Relaxed structures: GaN/In0.25Ga0.75N on In0.25Ga0.75N(10−10)

Each layer is strained to the substrate's lattice, and an alloy is one quasirandom cell.

A superlattice of the two layers (Ga56In8N64), relaxed in r2SCAN:
128
Lattice="10.628 0 0 0 6.544 0 0 0 22.1763" pbc="T T T"
N 0.636 1.621 0.914
Ga 3.973 1.616 0.909
Ga 9.286 1.629 0.868
N 5.974 1.651 0.905
N 0.678 4.921 0.927
Ga 3.937 4.932 0.939
Ga 9.337 4.913 0.887
N 5.904 4.908 1.069
Ga 1.321 0.01 1.81
N 3.299 0.015 1.823
Ga 6.623 0.018 1.831
Ga 1.317 3.262 1.785
N 3.3 3.262 1.777
Ga 6.625 3.265 1.835
N 8.62 3.275 1.75
N 8.615 6.541 1.76
N 0.641 0.001 3.638
Ga 3.974 0.006 3.645
Ga 9.284 0.001 3.61
N 0.647 3.27 3.625
Ga 3.97 3.269 3.622
Ga 9.287 3.272 3.604
N 5.963 0.015 3.666
N 5.96 3.261 3.663
Ga 1.313 1.635 4.511
N 3.3 1.641 4.508
Ga 6.634 1.641 4.535
N 8.621 1.638 4.494
Ga 1.313 4.909 4.507
N 3.303 4.906 4.501
Ga 6.629 4.907 4.516
N 8.618 4.907 4.491
N 0.647 1.632 6.348
Ga 3.972 1.637 6.342
Ga 9.29 1.636 6.338
N 0.647 4.911 6.345
Ga 3.973 4.908 6.339
Ga 9.287 4.907 6.336
N 5.961 1.64 6.361
N 5.963 4.906 6.352
N 3.301 0 7.218
Ga 6.632 0.001 7.214
N 8.624 0 7.225
Ga 1.316 3.272 7.211
N 3.305 3.273 7.21
Ga 6.631 3.271 7.231
N 8.619 3.271 7.221
Ga 1.313 6.543 7.233
N 5.959 0.002 9.031
N 0.642 3.27 9.031
Ga 3.977 3.271 9.044
N 0.652 0 9.083
Ga 3.971 0 9.058
Ga 9.291 0 9.075
N 5.967 3.269 9.071
Ga 9.288 3.269 9.065
N 3.305 1.648 9.929
Ga 6.631 1.615 9.931
Ga 1.317 1.661 9.933
Ga 1.316 4.881 9.929
N 3.301 4.895 9.923
Ga 6.634 4.926 9.907
N 8.619 1.637 9.968
N 8.619 4.904 9.961
N 5.954 1.534 11.747
N 0.628 1.751 11.745
N 0.628 4.79 11.739
N 5.944 5.012 11.7
Ga 3.99 1.642 11.765
Ga 9.308 1.652 11.813
Ga 3.989 4.903 11.754
Ga 9.311 4.886 11.805
N 3.406 6.543 12.585
Ga 1.334 3.272 12.73
N 3.337 3.274 12.729
In 6.636 3.294 12.706
In 1.295 6.541 12.71
Ga 6.684 6.52 12.671
N 8.692 6.538 12.736
N 8.772 3.271 12.777
N 6.14 6.433 14.533
N 0.723 3.277 14.623
Ga 3.909 3.291 14.643
Ga 9.393 3.28 14.632
In 4.012 6.525 14.608
Ga 9.313 6.523 14.637
N 5.852 3.388 14.659
N 0.649 6.532 14.731
In 6.691 1.666 15.542
Ga 1.308 1.633 15.577
N 8.821 1.645 15.559
N 3.273 1.714 15.607
N 3.249 4.83 15.626
Ga 1.307 4.906 15.588
Ga 6.681 4.881 15.552
N 8.664 4.882 15.561
N 0.666 1.538 17.409
Ga 9.358 1.617 17.441
Ga 3.963 1.654 17.44
N 5.975 4.819 17.381
Ga 4.001 4.892 17.422
Ga 9.31 4.917 17.43
N 0.622 5.006 17.4
N 5.903 1.731 17.49
N 3.407 3.286 18.294
In 6.634 0.003 18.426
N 8.773 0 18.388
In 1.301 3.283 18.409
Ga 6.683 3.265 18.36
N 8.693 3.264 18.366
Ga 1.346 6.537 18.369
N 3.345 6.536 18.378
Ga 9.39 0.009 20.248
N 6.142 3.188 20.22
N 0.719 0.004 20.255
Ga 3.907 0.016 20.297
In 4.013 3.259 20.307
Ga 9.306 3.255 20.274
N 5.853 0.107 20.387
N 0.643 3.263 20.434
Ga 6.678 1.633 21.233
N 8.661 1.608 21.176
Ga 1.3 4.931 21.248
N 8.821 4.926 21.179
N 3.242 1.544 21.284
Ga 1.299 1.61 21.252
In 6.691 4.932 21.276
N 3.269 5.003 21.278
